Relaxed structures from a DFT study of SiH3SiH2 adsorbed on Co/Si-terminated CoSi(100) precovered with 12.8 Si per nm²

They can include metastable forms and reference structures, such as a clean host or a free molecule. Learned potentials proposed many of the starting structures, and made any amorphous part.

A slab (Co48H5Si65), relaxed in rev-vdW-DF2 with the first 48 atoms held:
118
Lattice="12.4992 0 0 -3.1248 9.3744 0 0 0 27.5" pbc="T T F"
Co 0 2.219 6
Co 6.25 2.219 6
Co 3.125 5.344 6
Co 9.374 5.344 6
Co 0 8.469 6
Co 6.25 8.469 6
Si 0.983 0 6.055
Si 7.232 0 6.055
Si 4.107 3.125 6.055
Si 10.357 3.125 6.055
Si 0.983 6.25 6.055
Si 7.232 6.25 6.055
Si 4.687 0.58 6.874
Si 10.937 0.58 6.874
Co 2.468 1.562 6.929
Co 8.718 1.562 6.929
Si 1.562 3.704 6.874
Si 7.812 3.704 6.874
Co -0.657 4.687 6.929
Co 5.593 4.687 6.929
Si -1.562 6.829 6.874
Si 4.687 6.829 6.874
Co 2.468 7.812 6.929
Co 8.718 7.812 6.929
Co 4.687 2.468 8.21
Co 10.937 2.468 8.21
Co 1.562 5.593 8.21
Co 7.812 5.593 8.21
Co -1.562 8.718 8.21
Co 4.687 8.718 8.21
Si 0.58 1.562 8.264
Si 6.829 1.562 8.264
Si 3.704 4.687 8.264
Si 9.954 4.687 8.264
Si 0.58 7.812 8.264
Si 6.829 7.812 8.264
Co 5.344 0 9.138
Co 11.594 0 9.138
Si 3.125 0.983 9.084
Si 9.374 0.983 9.084
Co 2.219 3.125 9.138
Co 8.469 3.125 9.138
Si 0 4.107 9.084
Si 6.25 4.107 9.084
Co -0.906 6.25 9.138
Co 5.344 6.25 9.138
Si 3.125 7.232 9.084
Si 9.374 7.232 9.084
Co 0.03 2.208 10.415
Co 6.243 2.23 10.43
Co 3.154 5.34 10.413
Co 9.36 5.343 10.424
Co -0.009 8.482 10.423
Co 6.283 8.47 10.42
Si 7.241 0.011 10.46
Si 4.108 3.124 10.516
Si 10.363 3.124 10.462
Si 7.228 6.248 10.52
Si 0.987 6.258 10.454
Si -2.144 9.371 10.506
Si 4.676 0.571 11.307
Si 10.98 0.558 11.302
Co 8.723 1.569 11.306
Si 1.586 3.699 11.281
Si 7.797 3.694 11.31
Co -0.661 4.685 11.298
Si -1.583 6.803 11.3
Si 4.714 6.825 11.284
Co 2.468 7.823 11.289
Co 2.466 1.562 11.403
Co 5.58 4.685 11.418
Co 8.698 7.801 11.419
Co 1.592 5.599 12.538
Co 4.735 8.723 12.546
Co 10.983 2.453 12.557
Co -1.544 8.629 12.634
Co 4.696 2.39 12.679
Co 7.812 5.512 12.683
Si 6.865 1.536 12.789
Si 0.595 1.558 12.777
Si 3.706 4.691 12.802
Si 9.986 4.654 12.776
Si 0.613 7.786 12.765
Si 6.853 7.817 12.831
Si 9.438 0.94 13.4
Si 0.056 4.054 13.397
Si 3.169 7.186 13.384
Co 8.523 3.04 13.522
Co -0.854 6.156 13.517
Co 2.265 9.285 13.517
Si 3.167 0.907 13.622
Co 2.206 3.135 13.592
Si 6.294 4.03 13.644
Co 5.313 6.26 13.589
Si 9.423 7.127 13.634
Co 11.65 0.004 13.74
Si -1.51 9.034 14.942
Si 4.845 2.767 15.05
Si 7.972 5.875 15.06
Si 10.114 0.023 15.55
Si 6.08 0.828 15.549
Si 8.356 1.757 15.52
Si -0.973 4.872 15.543
Si -0.218 7.116 15.534
Si 2.103 7.999 15.523
Si 0.826 3.131 15.572
Si 9.235 3.953 15.56
Si 3.913 6.263 15.572
Si 6.103 7.147 15.639
Si 3.001 4.031 15.668
Si -0.119 0.922 15.925
H 9.45 6.519 17.71
Si 0.188 0.31 18.18
H 1.646 0.458 18.507
H 7.376 7.4 18.608
Si 8.867 7.497 18.68
H 11.923 1.262 19.052
H 9.306 7.116 20.058

A slab (Co48H5Si65), relaxed in rev-vdW-DF2 with the first 48 atoms held:
118
Lattice="12.4992 0 0 -3.1248 9.3744 0 0 0 27.5" pbc="T T F"
Co 0 2.219 6
Co 6.25 2.219 6
Co 3.125 5.344 6
Co 9.374 5.344 6
Co 0 8.469 6
Co 6.25 8.469 6
Si 0.983 0 6.055
Si 7.232 0 6.055
Si 4.107 3.125 6.055
Si 10.357 3.125 6.055
Si 0.983 6.25 6.055
Si 7.232 6.25 6.055
Si 4.687 0.58 6.874
Si 10.937 0.58 6.874
Co 2.468 1.562 6.929
Co 8.718 1.562 6.929
Si 1.562 3.704 6.874
Si 7.812 3.704 6.874
Co -0.657 4.687 6.929
Co 5.593 4.687 6.929
Si -1.562 6.829 6.874
Si 4.687 6.829 6.874
Co 2.468 7.812 6.929
Co 8.718 7.812 6.929
Co 4.687 2.468 8.21
Co 10.937 2.468 8.21
Co 1.562 5.593 8.21
Co 7.812 5.593 8.21
Co -1.562 8.718 8.21
Co 4.687 8.718 8.21
Si 0.58 1.562 8.264
Si 6.829 1.562 8.264
Si 3.704 4.687 8.264
Si 9.954 4.687 8.264
Si 0.58 7.812 8.264
Si 6.829 7.812 8.264
Co 5.344 0 9.138
Co 11.594 0 9.138
Si 3.125 0.983 9.084
Si 9.374 0.983 9.084
Co 2.219 3.125 9.138
Co 8.469 3.125 9.138
Si 0 4.107 9.084
Si 6.25 4.107 9.084
Co -0.906 6.25 9.138
Co 5.344 6.25 9.138
Si 3.125 7.232 9.084
Si 9.374 7.232 9.084
Co 0.03 2.208 10.415
Co 6.243 2.23 10.43
Co 3.154 5.34 10.413
Co 9.36 5.343 10.424
Co -0.009 8.482 10.423
Co 6.283 8.47 10.42
Si 7.241 0.011 10.46
Si 4.108 3.124 10.516
Si 10.363 3.124 10.462
Si 7.228 6.247 10.52
Si 0.987 6.258 10.454
Si -2.144 9.371 10.506
Si 4.676 0.571 11.307
Si 10.98 0.558 11.302
Co 8.724 1.569 11.306
Si 1.586 3.698 11.281
Si 7.797 3.694 11.31
Co -0.661 4.684 11.298
Si -1.583 6.803 11.299
Si 4.714 6.825 11.284
Co 2.468 7.823 11.289
Co 2.466 1.562 11.402
Co 5.58 4.685 11.418
Co 8.698 7.801 11.419
Co 1.592 5.598 12.538
Co 4.735 8.723 12.546
Co 10.983 2.452 12.558
Co -1.544 8.628 12.633
Co 4.696 2.39 12.68
Co 7.811 5.512 12.683
Si 6.865 1.536 12.789
Si 0.595 1.558 12.777
Si 3.706 4.691 12.802
Si 9.986 4.654 12.775
Si 0.614 7.786 12.765
Si 6.853 7.817 12.831
Si 9.439 0.94 13.401
Si 0.056 4.053 13.397
Si 3.169 7.185 13.384
Co 8.523 3.04 13.522
Co -0.854 6.155 13.516
Co 2.265 9.285 13.518
Si 3.167 0.907 13.622
Co 2.205 3.135 13.592
Si 6.294 4.03 13.644
Co 5.312 6.26 13.588
Si 9.424 7.127 13.634
Co 11.65 0.003 13.74
Si -1.508 9.032 14.94
Si 4.847 2.767 15.051
Si 7.973 5.875 15.06
Si 6.081 0.828 15.549
Si 8.357 1.756 15.52
Si -0.972 4.87 15.543
Si -0.216 7.115 15.533
Si 2.104 7.998 15.523
Si 10.115 0.023 15.552
Si 0.827 3.129 15.573
Si 9.236 3.953 15.56
Si 3.914 6.263 15.573
Si 6.104 7.147 15.637
Si 3.002 4.031 15.666
Si -0.116 0.919 15.926
H 9.439 6.515 17.703
Si 0.207 0.303 18.178
H 1.668 0.436 18.494
H 7.374 7.416 18.605
Si 8.866 7.496 18.677
H 11.956 1.259 19.059
H 9.3 7.11 20.054

A slab (Co48H5Si65), relaxed in rev-vdW-DF2 with the first 48 atoms held:
118
Lattice="12.4992 0 0 -3.1248 9.3744 0 0 0 27.5" pbc="T T F"
Co 0 2.219 6
Co 6.25 2.219 6
Co 3.125 5.344 6
Co 9.374 5.344 6
Co 0 8.469 6
Co 6.25 8.469 6
Si 0.983 0 6.055
Si 7.232 0 6.055
Si 4.107 3.125 6.055
Si 10.357 3.125 6.055
Si 0.983 6.25 6.055
Si 7.232 6.25 6.055
Si 4.687 0.58 6.874
Si 10.937 0.58 6.874
Co 2.468 1.562 6.929
Co 8.718 1.562 6.929
Si 1.562 3.704 6.874
Si 7.812 3.704 6.874
Co -0.657 4.687 6.929
Co 5.593 4.687 6.929
Si -1.562 6.829 6.874
Si 4.687 6.829 6.874
Co 2.468 7.812 6.929
Co 8.718 7.812 6.929
Co 4.687 2.468 8.21
Co 10.937 2.468 8.21
Co 1.562 5.593 8.21
Co 7.812 5.593 8.21
Co -1.562 8.718 8.21
Co 4.687 8.718 8.21
Si 0.58 1.562 8.264
Si 6.829 1.562 8.264
Si 3.704 4.687 8.264
Si 9.954 4.687 8.264
Si 0.58 7.812 8.264
Si 6.829 7.812 8.264
Co 5.344 0 9.138
Co 11.594 0 9.138
Si 3.125 0.983 9.084
Si 9.374 0.983 9.084
Co 2.219 3.125 9.138
Co 8.469 3.125 9.138
Si 0 4.107 9.084
Si 6.25 4.107 9.084
Co -0.906 6.25 9.138
Co 5.344 6.25 9.138
Si 3.125 7.232 9.084
Si 9.374 7.232 9.084
Co 0.034 2.22 10.42
Co 6.24 2.232 10.424
Co 3.155 5.332 10.415
Co 9.368 5.355 10.43
Co -0.014 8.469 10.424
Co 6.278 8.465 10.413
Si 7.236 0.008 10.454
Si 4.106 3.121 10.507
Si 10.365 3.136 10.46
Si 0.989 6.249 10.462
Si 7.233 6.249 10.516
Si -2.146 9.372 10.52
Si 4.666 0.554 11.3
Si 10.963 0.576 11.284
Co 8.717 1.573 11.288
Si 1.605 3.683 11.302
Si 7.801 3.695 11.307
Co -0.651 4.694 11.305
Si -1.577 6.819 11.31
Si 4.711 6.823 11.281
Co 2.464 7.809 11.298
Co 2.448 1.551 11.419
Co 5.591 4.687 11.403
Co 8.704 7.81 11.418
Co 10.984 2.474 12.546
Co 4.716 8.723 12.538
Co 4.705 2.379 12.636
Co 1.608 5.578 12.557
Co 7.82 5.514 12.679
Co -1.563 8.637 12.684
Si 6.863 1.536 12.765
Si 0.603 1.567 12.831
Si 3.72 4.683 12.777
Si 9.99 4.66 12.789
Si 0.611 7.78 12.775
Si 6.83 7.815 12.801
Si 9.418 0.936 13.384
Si 0.063 4.065 13.4
Si 3.181 7.178 13.397
Co 8.515 3.035 13.517
Co -0.852 6.165 13.522
Co 2.271 9.28 13.516
Co 11.561 0.009 13.587
Si 3.174 0.878 13.635
Si 6.291 4.031 13.622
Co 5.331 6.26 13.592
Si 9.418 7.155 13.644
Co 2.274 3.129 13.739
Si 4.744 2.784 14.946
Si 7.971 5.891 15.05
Si -1.4 8.999 15.06
Si 6.035 0.865 15.533
Si 8.354 1.748 15.523
Si 0.737 3.145 15.548
Si 9.205 3.952 15.55
Si -1.018 4.881 15.52
Si 2.154 7.995 15.543
Si 10.163 0.013 15.572
Si -0.147 0.895 15.636
Si 3.952 6.254 15.572
Si -0.138 7.077 15.56
Si 6.127 7.155 15.667
Si 3.007 4.046 15.922
H 3.268 0.281 17.703
Si 3.271 3.445 18.185
H 1.148 1.091 18.561
H 4.714 3.636 18.555
Si 2.633 1.235 18.665
H 2.453 4.37 19.035
H 3.056 0.863 20.049

A slab (Co48H5Si65), relaxed in rev-vdW-DF2 with the first 48 atoms held:
118
Lattice="12.4992 0 0 -3.1248 9.3744 0 0 0 27.5" pbc="T T F"
Co 0 2.219 6
Co 6.25 2.219 6
Co 3.125 5.344 6
Co 9.374 5.344 6
Co 0 8.469 6
Co 6.25 8.469 6
Si 0.983 0 6.055
Si 7.232 0 6.055
Si 4.107 3.125 6.055
Si 10.357 3.125 6.055
Si 0.983 6.25 6.055
Si 7.232 6.25 6.055
Si 4.687 0.58 6.874
Si 10.937 0.58 6.874
Co 2.468 1.562 6.929
Co 8.718 1.562 6.929
Si 1.562 3.704 6.874
Si 7.812 3.704 6.874
Co -0.657 4.687 6.929
Co 5.593 4.687 6.929
Si -1.562 6.829 6.874
Si 4.687 6.829 6.874
Co 2.468 7.812 6.929
Co 8.718 7.812 6.929
Co 4.687 2.468 8.21
Co 10.937 2.468 8.21
Co 1.562 5.593 8.21
Co 7.812 5.593 8.21
Co -1.562 8.718 8.21
Co 4.687 8.718 8.21
Si 0.58 1.562 8.264
Si 6.829 1.562 8.264
Si 3.704 4.687 8.264
Si 9.954 4.687 8.264
Si 0.58 7.812 8.264
Si 6.829 7.812 8.264
Co 5.344 0 9.138
Co 11.594 0 9.138
Si 3.125 0.983 9.084
Si 9.374 0.983 9.084
Co 2.219 3.125 9.138
Co 8.469 3.125 9.138
Si 0 4.107 9.084
Si 6.25 4.107 9.084
Co -0.906 6.25 9.138
Co 5.344 6.25 9.138
Si 3.125 7.232 9.084
Si 9.374 7.232 9.084
Co 0.03 2.208 10.415
Co 6.243 2.232 10.43
Co 3.154 5.34 10.414
Co 9.359 5.343 10.424
Co -0.008 8.482 10.423
Co 6.283 8.47 10.42
Si 7.24 0.011 10.459
Si 4.109 3.125 10.517
Si 10.363 3.125 10.461
Si 7.228 6.247 10.522
Si 0.987 6.257 10.454
Si -2.144 9.371 10.505
Si 4.676 0.571 11.307
Si 10.98 0.558 11.302
Co 8.722 1.57 11.304
Si 1.587 3.699 11.281
Si 7.797 3.696 11.311
Co -0.66 4.684 11.299
Si -1.583 6.802 11.298
Si 4.714 6.825 11.286
Co 2.467 7.822 11.288
Co 2.467 1.563 11.402
Co 5.58 4.686 11.421
Co 8.697 7.8 11.419
Co 1.592 5.598 12.538
Co 4.733 8.723 12.544
Co 10.983 2.453 12.556
Co -1.544 8.627 12.629
Co 4.696 2.39 12.681
Co 7.811 5.514 12.69
Si 6.864 1.537 12.789
Si 0.595 1.558 12.773
Si 3.706 4.69 12.805
Si 9.986 4.654 12.775
Si 0.613 7.785 12.765
Si 6.851 7.816 12.832
Si 9.435 0.941 13.395
Si 0.057 4.052 13.398
Si 3.168 7.186 13.384
Co 8.523 3.041 13.523
Co -0.853 6.154 13.516
Co 2.265 9.285 13.518
Si 3.167 0.906 13.621
Co 2.204 3.133 13.593
Si 6.293 4.031 13.648
Co 5.311 6.26 13.595
Si 9.425 7.128 13.634
Co 11.648 0.005 13.73
Si -1.516 9.036 14.932
Si 4.852 2.763 15.054
Si 7.982 5.881 15.072
Si 10.111 0.01 15.536
Si 6.086 0.825 15.549
Si 8.362 1.752 15.52
Si -0.973 4.873 15.545
Si -0.225 7.121 15.533
Si 2.101 7.998 15.523
Si 0.825 3.132 15.577
Si 9.24 3.951 15.559
Si 3.912 6.261 15.573
Si 3.003 4.026 15.665
Si 6.105 7.136 15.658
Si -0.127 0.923 15.914
H 3.339 0.335 17.756
Si 0.18 0.15 18.121
H 9.369 8.035 18.116
Si 2.352 0.723 18.811
H 2.43 2.204 19.002
H 11.661 0.736 19.053
H 2.731 0.049 20.09

A slab (Co48H5Si65), relaxed in rev-vdW-DF2 with the first 48 atoms held:
118
Lattice="12.4992 0 0 -3.1248 9.3744 0 0 0 27.5" pbc="T T F"
Co 0 2.219 6
Co 6.25 2.219 6
Co 3.125 5.344 6
Co 9.374 5.344 6
Co 0 8.469 6
Co 6.25 8.469 6
Si 0.983 0 6.055
Si 7.232 0 6.055
Si 4.107 3.125 6.055
Si 10.357 3.125 6.055
Si 0.983 6.25 6.055
Si 7.232 6.25 6.055
Si 4.687 0.58 6.874
Si 10.937 0.58 6.874
Co 2.468 1.562 6.929
Co 8.718 1.562 6.929
Si 1.562 3.704 6.874
Si 7.812 3.704 6.874
Co -0.657 4.687 6.929
Co 5.593 4.687 6.929
Si -1.562 6.829 6.874
Si 4.687 6.829 6.874
Co 2.468 7.812 6.929
Co 8.718 7.812 6.929
Co 4.687 2.468 8.21
Co 10.937 2.468 8.21
Co 1.562 5.593 8.21
Co 7.812 5.593 8.21
Co -1.562 8.718 8.21
Co 4.687 8.718 8.21
Si 0.58 1.562 8.264
Si 6.829 1.562 8.264
Si 3.704 4.687 8.264
Si 9.954 4.687 8.264
Si 0.58 7.812 8.264
Si 6.829 7.812 8.264
Co 5.344 0 9.138
Co 11.594 0 9.138
Si 3.125 0.983 9.084
Si 9.374 0.983 9.084
Co 2.219 3.125 9.138
Co 8.469 3.125 9.138
Si 0 4.107 9.084
Si 6.25 4.107 9.084
Co -0.906 6.25 9.138
Co 5.344 6.25 9.138
Si 3.125 7.232 9.084
Si 9.374 7.232 9.084
Co 0.033 2.22 10.42
Co 6.242 2.232 10.422
Co 3.155 5.333 10.415
Co 9.368 5.356 10.43
Co -0.015 8.468 10.424
Co 6.279 8.465 10.414
Si 7.237 0.008 10.454
Si 4.106 3.121 10.505
Si 10.365 3.136 10.459
Si 0.989 6.25 10.461
Si 7.233 6.25 10.516
Si -2.146 9.372 10.522
Si 4.666 0.552 11.298
Si 10.963 0.575 11.286
Co 8.717 1.573 11.288
Si 1.605 3.683 11.302
Si 7.801 3.696 11.307
Co -0.652 4.694 11.304
Si -1.578 6.821 11.311
Si 4.712 6.823 11.281
Co 2.465 7.809 11.299
Co 2.448 1.55 11.419
Co 5.592 4.688 11.402
Co 8.705 7.811 11.421
Co 10.983 2.473 12.545
Co 4.717 8.722 12.539
Co 4.706 2.377 12.628
Co 1.609 5.578 12.556
Co 7.821 5.515 12.68
Co -1.562 8.639 12.69
Si 6.863 1.536 12.765
Si 0.601 1.567 12.831
Si 3.72 4.683 12.773
Si 9.989 4.661 12.789
Si 0.612 7.779 12.775
Si 6.831 7.815 12.805
Si 9.418 0.937 13.385
Si 0.062 4.066 13.395
Si 3.182 7.177 13.399
Co 8.514 3.036 13.517
Co -0.851 6.165 13.522
Co 2.271 9.279 13.517
Co 11.562 0.01 13.595
Si 3.175 0.879 13.635
Si 6.292 4.031 13.62
Co 5.329 6.258 13.593
Si 9.419 7.156 13.648
Co 2.274 3.13 13.731
Si 4.735 2.784 14.931
Si 7.975 5.888 15.053
Si -1.394 9.006 15.071
Si 6.026 0.869 15.536
Si 8.351 1.748 15.524
Si 0.739 3.138 15.538
Si 9.211 3.95 15.549
Si -1.012 4.878 15.519
Si 2.153 7.996 15.545
Si 10.163 0.012 15.573
Si 3.951 6.255 15.578
Si -0.135 7.076 15.557
Si -0.145 0.89 15.656
Si 6.128 7.152 15.665
Si 3 4.046 15.914
H 6.473 3.466 17.767
H 3.126 1.779 18.11
Si 3.31 3.268 18.119
Si 5.48 3.843 18.82
H 2.29 3.852 19.05
H 5.553 5.322 19.024
H 5.852 3.159 20.096
